Relaxed structures from a DFT study of an S vacancy near the interface of amorphous SiO2 on monolayer MoS2

They can include metastable forms and reference structures, such as a clean host or a free molecule. Learned potentials proposed many of the starting structures, and made any amorphous part.

A periodic cell (H16Mo32O172S63Si82), relaxed in HSE06+D3(BJ):
365
Lattice="12.6898 10.9897 0 -12.6898 10.9897 0 0 0 22.2049" pbc="T T T"
S -1.094 13.599 1.545
S -1.09 2.603 1.615
S 2.084 2.61 1.621
S -5.852 5.347 1.613
S -2.678 5.352 1.61
S 0.504 5.361 1.613
S 3.674 5.353 1.624
S -7.446 8.099 1.622
S -4.268 8.117 1.61
S -1.096 8.103 1.597
S 2.099 8.107 1.647
S 5.263 8.1 1.631
S 8.443 8.104 1.637
S -12.2 10.844 1.634
S -9.033 10.846 1.625
S -5.86 10.849 1.615
S 3.668 10.849 1.619
S 6.842 10.843 1.632
S 10.013 10.838 1.632
S -2.698 10.869 1.569
S 0.507 10.878 1.58
S -7.426 13.593 1.618
S -4.245 13.57 1.579
S 2.06 13.578 1.581
S 5.249 13.588 1.619
S 8.424 13.586 1.622
S -5.835 16.338 1.614
S -2.637 16.338 1.598
S 0.461 16.34 1.597
S 3.656 16.336 1.614
S -1.095 19.085 1.639
S 2.075 19.08 1.662
Mo -1.09 4.448 3.141
Mo -5.843 7.185 3.143
Mo -2.683 7.195 3.138
Mo 0.49 7.196 3.147
Mo -4.267 9.943 3.142
Mo -1.099 9.964 3.107
Mo -5.83 12.677 3.148
Mo -2.633 12.7 3.084
Mo 0.443 12.711 3.088
Mo 3.646 12.68 3.144
Mo -4.225 15.402 3.125
Mo -1.091 15.364 3.105
Mo 2.049 15.407 3.13
Mo 0.499 1.693 3.159
Mo -4.262 4.434 3.15
Mo 2.086 4.442 3.16
Mo 3.675 7.179 3.166
Mo 6.861 7.176 3.157
Mo -10.613 9.935 3.175
Mo -7.441 9.937 3.158
Mo 5.249 9.937 3.165
Mo 8.426 9.924 3.174
Mo 2.075 9.956 3.154
Mo -9.016 12.684 3.155
Mo 6.834 12.679 3.163
Mo 10.013 12.678 3.16
Mo -7.424 15.422 3.154
Mo 5.242 15.42 3.15
Mo -2.667 18.156 3.168
Mo 0.478 18.153 3.171
Mo 3.662 18.157 3.163
Mo -1.092 20.917 3.175
S -2.653 10.899 4.637
S -1.085 2.63 4.667
S 2.089 2.609 4.695
S 3.679 5.346 4.698
S -5.851 5.352 4.682
S -2.68 5.363 4.675
S 0.488 5.366 4.688
S -7.428 8.087 4.674
S -4.262 8.109 4.678
S -1.1 8.135 4.66
S 2.072 8.116 4.69
S 5.269 8.088 4.683
S 8.433 8.08 4.707
S 10.005 10.847 4.697
S -12.196 10.856 4.71
S -9.023 10.863 4.694
S -5.844 10.854 4.689
S 0.443 10.914 4.651
S 3.652 10.869 4.689
S 6.834 10.851 4.704
S -7.415 13.593 4.692
S -4.176 13.588 4.66
S 1.998 13.593 4.659
S 5.232 13.595 4.692
S 8.427 13.598 4.697
S -5.813 16.319 4.677
S -2.641 16.262 4.67
S 0.456 16.26 4.678
S 3.642 16.315 4.683
S -1.093 19.078 4.711
S 2.075 19.073 4.705
H -0.932 11.858 6.61
H -7.938 8.743 6.831
H 4.779 8.793 6.827
O -1.413 12.672 6.764
H -0.884 6.601 7.198
O 11.025 12.253 7.182
O -8.18 9.5 7.371
O 4.545 9.551 7.369
H -0.786 17.827 7.423
H -2.577 8.158 7.641
O -3.107 8.97 7.64
H 10.697 11.437 7.566
O -1.649 15.08 7.633
O -1.793 3.87 7.698
O -1.681 6.546 7.729
O 9.63 9.107 7.747
H -2.492 19.309 7.747
O 0.549 2.631 7.905
O -5.579 9.774 7.943
Si -0.907 13.677 7.907
O 0.725 13.835 7.898
O -1.606 17.728 7.91
O 7.136 9.806 8.005
Si -1.079 2.471 8.069
Si -7.099 10.056 8.425
Si 5.605 10.06 8.467
Si -1.896 5.199 8.624
Si -4.336 9.028 8.674
Si 8.361 9.042 8.74
O -7.442 11.618 8.65
O 5.272 11.613 8.739
Si -1.836 16.302 8.675
O -9.655 13.061 8.834
O 3.122 13.146 8.883
O 7.965 7.526 9.135
Si 1.484 2.26 9.188
O -3.384 5.301 9.229
O -4.74 7.545 9.177
Si 1.568 13.342 9.2
O -3.346 16.306 9.227
O -1.3 13.182 9.419
O -7.265 14.09 9.416
O -6.089 5.373 9.506
Si -8.185 12.776 9.474
Si 4.565 12.802 9.544
O 5.535 14.079 9.487
O -6.056 16.313 9.481
O 0.912 11.9 9.643
O -1.345 2.178 9.656
O -0.722 5.092 9.728
O 0.869 0.851 9.773
Si -4.678 6.086 9.816
O -7.21 9.297 9.843
O -0.709 16.092 9.808
Si -4.665 17.062 9.799
O 5.473 9.246 9.852
O -3.985 9.862 10.008
O 8.682 9.799 10.125
O 4.062 5.152 10.239
O 1.266 3.412 10.325
O -1.526 10.73 10.315
Si -0.575 12.033 10.308
Si -7.177 15.455 10.265
Si 5.533 15.462 10.307
O 4.043 16.065 10.265
O 1.633 5.999 10.404
O 1.289 14.415 10.399
O 1.641 17.003 10.448
Si -0.59 1.008 10.486
O 11.143 10.696 10.463
Si 0.554 4.826 10.671
O 3.618 7.642 10.73
Si 0.573 15.827 10.74
O 3.691 18.581 10.684
Si 3.106 6.166 11.033
Si -8.183 8.905 11.043
Si -3.021 10.694 10.955
Si 3.132 17.135 11.042
Si 4.483 8.929 11.064
Si 9.633 10.656 11.067
O -3.58 12.221 11.086
O -8.329 12.466 11.055
O 4.377 12.522 11.125
O 9.062 12.179 11.151
O -9.269 10.072 11.305
O 3.431 10.133 11.283
O -4.587 6.016 11.432
O -4.582 17.01 11.416
O -0.287 12.421 11.86
O -6.863 15.289 11.851
O 5.849 15.337 11.897
O -0.272 1.424 12.018
O -2.146 5.925 11.987
O -2.142 16.935 12.013
Si -8.972 11.44 12.115
Si 3.692 11.478 12.14
O -3.551 3.613 12.203
O -3.54 14.616 12.195
O 0.164 4.953 12.254
Si -4.084 13.099 12.349
O 0.172 15.956 12.319
Si -3.55 5.234 12.378
O -7.246 8.707 12.352
O 5.41 8.749 12.384
O -5.705 13.101 12.404
O 6.959 13.118 12.441
Si 8.578 13.097 12.393
Si -3.551 16.235 12.377
O 0.705 10.033 12.458
O -3.004 10.053 12.452
O 0.724 21.024 12.52
O 3.079 5.916 12.642
O 9.633 10.035 12.566
O 2.296 12.102 12.641
O -0.197 7.572 12.719
O -10.342 12.083 12.666
O 3.11 16.908 12.653
Si 0.761 11.624 12.798
O -0.188 18.57 12.757
Si -0.818 6.091 12.881
Si -11.867 11.613 12.896
Si -0.823 17.096 12.923
Si -6.642 14.245 13.053
Si 6.051 14.282 13.093
O -7.926 11.039 13.288
O 4.694 11.059 13.343
Si 0.653 8.74 13.423
Si -6.922 9.786 13.518
O -5.401 10.287 13.493
Si 0.679 19.721 13.466
Si 5.711 9.815 13.57
O 7.229 10.33 13.573
O 2.157 8.171 13.678
Si -3.844 10.646 13.719
O -3.62 12.265 13.677
O 9.035 12.284 13.736
O -8.032 13.719 13.705
O 4.659 13.774 13.746
O 2.19 19.164 13.684
Si 8.79 10.669 13.808
O -3.806 5.548 13.929
O -3.827 16.544 13.926
Si 2.734 6.693 14.017
Si 2.761 17.685 14.025
O 0.304 11.849 14.322
O -5.837 14.876 14.318
O 0.431 0.834 14.436
O -1.274 5.955 14.432
O 6.878 14.891 14.354
O -1.301 16.969 14.467
O 0.017 9.268 14.83
O 1.578 5.945 14.895
O 4.096 6.804 14.895
O -7.184 9.077 14.931
O 1.591 16.959 14.903
O 4.126 17.789 14.897
O 0.058 20.225 14.887
O 5.446 9.09 14.975
Si -2.766 6.005 15.071
O -3.329 10.02 15.099
Si -2.805 17.009 15.081
O 2.81 3.786 15.214
O 9.306 10.054 15.188
Si -8.628 13.792 15.214
Si 4.083 13.846 15.261
O 2.816 14.806 15.266
O -3.345 7.435 15.534
Si 0.242 10.734 15.492
O -3.397 18.439 15.531
Si 0.274 21.677 15.576
O -9.107 12.348 15.743
Si -7.888 7.935 15.82
Si 4.755 7.926 15.847
O 3.633 12.396 15.786
Si -5.935 14.638 15.916
Si 1.79 4.759 15.981
Si 6.78 14.669 15.955
Si 1.787 15.788 16.006
Si -3.454 8.88 16.231
O -7.503 14.385 16.225
O -2.733 4.979 16.315
Si 9.199 8.872 16.275
O 1.65 10.725 16.271
O 5.207 14.454 16.264
O -2.781 15.981 16.323
O -11.051 10.669 16.427
O -5.099 13.316 16.368
O 7.592 13.336 16.417
O 0.504 3.874 16.46
O 11.759 11.146 16.501
O -0.907 11.196 16.483
O 0.495 14.908 16.473
O -9.039 8.644 16.706
O 3.596 8.609 16.744
O -5.283 4.907 16.811
O -5.336 15.87 16.787
O -6.769 7.363 16.857
O 5.881 7.361 16.884
Si 2.659 11.797 16.92
O -4.853 9.113 17.042
Si -10.012 11.781 16.953
O 7.806 9.099 17.093
O -2.199 8.934 17.225
O 2.422 5.383 17.34
O -2.221 19.878 17.254
O 2.408 16.423 17.364
Si -3.806 4.885 17.522
O -3.089 12.078 17.53
Si -3.867 15.864 17.515
O 9.604 12.079 17.559
O 1.887 1.991 17.681
O 1.841 12.974 17.657
Si 0.61 2.986 17.838
Si -1.538 11.805 17.826
Si 11.151 11.773 17.848
Si -4.339 13.048 17.784
Si 8.372 13.069 17.822
Si 0.594 14 17.838
Si -6.026 8.372 17.907
Si 6.62 8.367 17.942
O -9.061 11.014 18.003
O 3.555 10.999 17.994
Si -8.856 9.411 18.121
Si 3.794 9.407 18.14
O -0.713 2.137 18.19
O -0.745 13.175 18.183
O -3.708 3.496 18.335
O -3.758 14.47 18.318
O -3.491 6.103 18.503
O -7.262 9.268 18.512
O 5.389 9.28 18.527
O -3.576 17.081 18.505
O -0.049 8.504 18.692
Si -1.562 9.083 18.699
H -5.932 11.745 18.706
O -0.061 19.469 18.717
Si -1.58 20.037 18.725
H 6.802 11.773 18.786
Si 2.075 5.21 18.929
O -5.35 12.478 18.905
O 0.966 4.016 19.033
O -1.452 10.684 19.002
O 11.216 10.65 19.024
O 7.37 12.522 18.963
O 0.977 15.012 19.042
Si 2.079 16.215 18.952
O -10.001 8.822 19.095
O 2.678 8.828 19.149
O -5.276 7.777 19.204
O 7.363 7.777 19.248
H 3.935 4.121 19.524
O 1.464 6.554 19.542
H 3.948 15.12 19.51
Si -3.807 7.213 19.634
Si 1.26 8.151 19.594
O 1.479 17.552 19.593
Si 1.278 19.153 19.593
O -2.601 8.303 19.679
Si -3.856 18.184 19.652
O -2.628 19.254 19.699
O 3.415 4.885 19.772
O 3.426 15.876 19.778
O -3.885 6.586 21.111
O 0.866 8.674 21.062
O -3.923 17.542 21.125
O 0.918 19.724 21.053
H -4.665 6.091 21.363
H -4.708 17.057 21.381
H 1.475 8.516 21.79
H 1.515 19.546 21.786

A periodic cell (H16Mo32O172S63Si82, charge -1, net moment 1 μB), relaxed in HSE06+D3(BJ):
365
Lattice="12.6898 10.9897 0 -12.6898 10.9897 0 0 0 22.2049" pbc="T T T"
S -1.116 2.516 1.646
S -2.711 5.269 1.645
S 0.476 5.267 1.646
S -1.129 8.011 1.637
S 0.473 10.749 1.595
S -2.719 10.784 1.623
S 3.636 10.765 1.645
S -4.277 13.497 1.638
S -1.113 13.519 1.606
S 2.05 13.521 1.619
S -2.712 16.268 1.629
S 0.465 16.259 1.64
S 2.06 2.52 1.661
S -5.878 5.273 1.657
S 3.643 5.259 1.667
S -7.467 8.019 1.674
S -4.296 8.039 1.662
S 2.066 8.005 1.675
S 5.225 8.008 1.666
S 8.397 8.013 1.683
S -12.225 10.756 1.672
S -9.053 10.761 1.671
S -5.879 10.77 1.67
S 6.806 10.764 1.661
S 9.985 10.754 1.663
S -7.452 13.509 1.669
S 5.223 13.516 1.653
S 8.394 13.507 1.654
S -5.882 16.249 1.663
S 3.63 16.256 1.667
S -1.123 18.997 1.678
S 2.056 18.996 1.7
Mo -2.657 12.615 3.143
Mo 0.439 12.555 3.103
Mo -1.163 15.33 3.126
Mo 0.471 1.605 3.194
Mo -4.291 4.35 3.188
Mo -1.12 4.36 3.172
Mo 2.053 4.351 3.199
Mo -5.867 7.104 3.195
Mo -2.711 7.104 3.18
Mo 0.46 7.099 3.18
Mo 3.638 7.089 3.202
Mo 6.812 7.088 3.202
Mo -10.639 9.85 3.215
Mo 8.392 9.849 3.201
Mo -7.463 9.855 3.208
Mo -4.285 9.863 3.195
Mo -1.122 9.863 3.155
Mo 2.041 9.854 3.176
Mo 5.215 9.851 3.192
Mo -9.044 12.597 3.201
Mo -5.858 12.597 3.202
Mo 3.623 12.597 3.172
Mo 6.805 12.597 3.193
Mo 9.983 12.594 3.189
Mo -7.462 15.337 3.207
Mo -4.278 15.33 3.183
Mo 2.034 15.329 3.189
Mo 5.22 15.341 3.195
Mo -2.709 18.074 3.207
Mo 0.456 18.072 3.205
Mo 3.641 18.077 3.212
Mo -1.124 20.835 3.209
S -1.115 2.545 4.695
S 2.056 2.52 4.734
S -5.873 5.266 4.728
S -2.707 5.272 4.712
S 0.454 5.274 4.724
S 3.636 5.262 4.742
S -7.452 8.007 4.726
S -4.282 8.025 4.728
S -1.124 8.035 4.7
S 2.038 8.026 4.722
S 5.224 8.01 4.721
S 8.394 8.007 4.739
S -12.228 10.771 4.746
S -9.052 10.777 4.739
S -5.866 10.773 4.739
S -2.663 10.812 4.698
S 0.428 10.794 4.702
S 3.615 10.781 4.71
S 6.799 10.77 4.73
S 9.972 10.767 4.728
S -7.448 13.507 4.744
S -4.207 13.512 4.717
S 1.975 13.482 4.688
S 5.205 13.508 4.727
S 8.398 13.51 4.729
S -5.863 16.242 4.734
S -2.695 16.199 4.726
S 0.412 16.189 4.713
S 3.625 16.236 4.735
S -1.122 18.992 4.742
S 2.047 18.991 4.747
H -1.201 12.93 5.799
O -1.277 12.698 6.732
H -7.882 8.753 6.836
H 4.849 8.822 6.82
H -0.919 6.592 7.067
O 10.997 12.275 7.238
H -0.911 17.814 7.18
O -8.139 9.46 7.436
O 4.601 9.536 7.415
H -2.515 8.19 7.632
O -3.052 8.996 7.635
H 10.777 11.417 7.607
O -1.552 15.171 7.616
O -1.752 3.894 7.71
O -1.64 6.572 7.701
O 9.704 9.148 7.762
Si -0.822 13.749 7.846
H -2.407 19.356 7.775
O 0.578 2.633 7.897
O -5.526 9.801 7.936
O 0.805 13.949 7.889
O -1.526 17.804 7.919
O 7.2 9.843 8.007
Si -1.05 2.491 8.084
Si -7.041 10.083 8.428
Si 5.67 10.094 8.474
Si -1.838 5.238 8.612
O -7.396 11.652 8.602
Si -4.276 9.069 8.667
Si 8.424 9.078 8.739
O 5.324 11.651 8.72
Si -1.752 16.372 8.67
O -9.608 13.092 8.809
O 3.197 13.223 8.864
O 8.025 7.563 9.141
Si 1.533 2.292 9.171
O -3.315 5.348 9.247
O -4.681 7.595 9.198
Si 1.64 13.416 9.174
O -3.259 16.356 9.242
O -1.247 13.191 9.325
Si -8.134 12.804 9.438
O -7.216 14.121 9.393
O -6.022 5.417 9.501
Si 4.63 12.847 9.524
O 5.621 14.109 9.484
O -5.97 16.329 9.468
O 0.992 11.965 9.599
O -1.282 2.23 9.685
O -0.653 5.148 9.707
O 0.929 0.892 9.788
Si -4.613 6.132 9.822
O -0.645 16.152 9.822
Si -4.59 17.096 9.797
O 5.565 9.323 9.889
O -7.116 9.398 9.888
O -3.927 9.923 9.99
O 8.744 9.835 10.127
O 4.139 5.2 10.215
Si -0.508 12.069 10.234
Si -7.109 15.484 10.239
O 1.332 3.462 10.294
O -1.456 10.763 10.277
Si 5.602 15.499 10.294
O 4.105 16.085 10.252
O 1.711 6.048 10.387
O 1.358 14.468 10.395
O 1.716 17.059 10.449
Si -0.527 1.056 10.504
O 11.205 10.743 10.479
Si 0.626 4.877 10.643
O 3.807 18.606 10.647
O 3.708 7.686 10.717
Si 0.645 15.882 10.736
Si -2.944 10.741 10.929
Si 3.185 6.213 11.012
O -8.272 12.476 11.017
Si 3.214 17.176 11.024
Si -8.106 8.94 11.05
Si 4.554 8.98 11.074
Si 9.689 10.699 11.064
O 9.117 12.222 11.143
O -3.492 12.273 11.073
O 4.425 12.564 11.104
O -9.218 10.082 11.324
O 3.485 10.17 11.288
O -4.529 6.06 11.439
O -4.52 17.045 11.417
O -0.233 12.466 11.793
O -6.802 15.316 11.826
O 5.919 15.388 11.885
O -0.203 1.475 12.033
O -2.08 5.963 11.974
O -2.076 16.984 12.018
Si -8.904 11.468 12.097
Si 3.741 11.528 12.125
O -3.488 3.657 12.195
O 0.238 5 12.229
O -3.463 14.66 12.201
Si -4.004 13.141 12.339
O 0.246 16.009 12.319
Si -3.483 5.277 12.373
O -7.188 8.727 12.372
O 5.46 8.799 12.41
O -2.929 10.097 12.427
O 0.762 10.078 12.42
O -5.625 13.141 12.391
Si 8.637 13.143 12.382
O 7.018 13.164 12.43
Si -3.483 16.28 12.379
O 0.787 21.074 12.518
O 3.158 5.962 12.622
O 9.678 10.08 12.564
O 2.342 12.15 12.625
O 3.198 16.965 12.638
O -0.135 7.618 12.689
Si 0.801 11.674 12.749
O -10.266 12.122 12.659
O -0.123 18.619 12.757
Si -0.746 6.134 12.857
Si -11.791 11.66 12.897
Si -0.753 17.143 12.923
Si -6.57 14.283 13.033
Si 6.121 14.336 13.081
O -7.843 11.084 13.263
O 4.749 11.127 13.331
Si 0.716 8.788 13.389
Si -6.851 9.826 13.515
O -5.325 10.313 13.482
Si 0.748 19.768 13.46
O 2.218 8.216 13.647
Si 5.756 9.882 13.582
O 7.28 10.384 13.597
Si -3.768 10.68 13.698
O -3.548 12.299 13.664
O 9.093 12.335 13.728
O -7.956 13.749 13.684
O 4.729 13.839 13.738
O 2.262 19.215 13.671
Si 8.845 10.722 13.806
O -3.722 5.587 13.928
O -3.757 16.59 13.93
Si 2.806 6.743 13.993
Si 2.84 17.739 14.008
O 0.314 11.898 14.266
O -5.775 14.932 14.295
O 6.957 14.946 14.336
O 0.519 0.879 14.441
O -1.189 5.999 14.413
O -1.231 17.017 14.468
O 0.082 9.316 14.796
O 1.659 5.988 14.876
O 4.166 6.866 14.874
O -7.123 9.145 14.942
O 1.669 17.011 14.884
O 4.202 17.846 14.884
O 0.133 20.269 14.885
O 5.467 9.179 14.994
Si -2.677 6.047 15.062
O -3.25 10.055 15.078
Si -2.736 17.062 15.082
O 2.872 3.812 15.177
O 9.387 10.113 15.178
Si -8.557 13.829 15.191
Si 4.164 13.916 15.255
O 2.876 14.846 15.253
Si 0.314 10.788 15.443
O -3.257 7.476 15.528
O -3.326 18.496 15.522
Si -12.333 10.729 15.576
O -9.023 12.384 15.73
Si -7.818 7.986 15.818
Si 4.806 7.982 15.846
O 3.751 12.463 15.798
Si -5.872 14.691 15.894
Si 6.859 14.742 15.938
Si 1.872 4.796 15.956
Si 1.857 15.841 15.989
Si -3.374 8.924 16.219
O 1.756 10.79 16.159
O -7.441 14.441 16.2
O 5.282 14.554 16.246
O -2.637 5.024 16.309
Si 9.27 8.931 16.264
O -5.042 13.362 16.332
O -2.715 16.043 16.33
O 0.582 3.922 16.444
O -10.963 10.7 16.419
O 7.653 13.401 16.407
O -0.792 11.238 16.484
O 11.847 11.194 16.502
O 0.558 14.971 16.453
O -8.971 8.675 16.714
O -5.189 4.976 16.786
O -6.692 7.409 16.845
O 3.638 8.624 16.761
O -5.27 15.916 16.772
O 5.951 7.422 16.865
Si -9.929 11.819 16.941
Si 2.732 11.844 16.88
O -4.776 9.154 17.029
O 7.867 9.169 17.06
O -2.12 8.992 17.213
O -2.151 19.937 17.243
O 2.523 5.407 17.311
O 2.484 16.47 17.346
Si -3.718 4.943 17.51
O -3.01 12.129 17.452
O 9.683 12.149 17.52
Si -3.808 15.905 17.517
O 1.884 13.005 17.607
O 1.959 2.027 17.656
Si -4.27 13.079 17.739
Si 0.692 3.032 17.822
Si 11.223 11.834 17.835
Si -1.468 11.863 17.798
Si 8.445 13.126 17.804
Si 0.657 14.049 17.809
Si -5.949 8.415 17.897
Si 6.689 8.435 17.919
O 3.589 11.034 17.973
O -8.978 11.057 17.994
Si 3.849 9.448 18.141
Si -8.783 9.453 18.124
O -0.637 2.196 18.178
O -0.69 13.24 18.156
O -3.64 3.553 18.324
O -3.699 14.497 18.291
O -3.401 6.161 18.489
O -7.186 9.309 18.504
O 5.452 9.344 18.502
O -3.522 17.107 18.524
H -5.854 11.749 18.646
O 0.028 8.598 18.689
Si -1.493 9.153 18.691
O 0.005 19.55 18.72
Si -1.52 20.103 18.72
H 6.904 11.801 18.779
Si 2.16 5.263 18.9
O -5.266 12.475 18.853
O 7.456 12.564 18.948
Si 2.148 16.265 18.934
O 1.065 4.056 19.015
O 11.265 10.718 19.017
O -1.408 10.756 18.987
O 1.063 15.047 19.017
O -9.934 8.879 19.099
O -5.199 7.818 19.192
O 7.444 7.862 19.219
O 2.747 8.882 19.171
H 4.055 4.247 19.544
O 1.508 6.604 19.471
O 1.532 17.605 19.549
Si -3.726 7.264 19.626
Si 1.323 8.199 19.593
H 3.943 15.116 19.626
Si -3.798 18.231 19.648
Si 1.342 19.205 19.593
O -2.528 8.363 19.664
O -2.575 19.32 19.68
O 3.492 4.987 19.766
O 3.49 15.945 19.772
O -3.792 6.633 21.099
O 0.919 8.669 21.071
O -3.918 17.508 21.069
O 0.988 19.746 21.062
H -4.579 6.168 21.385
H 1.484 8.451 21.82
H 1.541 19.505 21.813
H -3.993 18.045 21.865
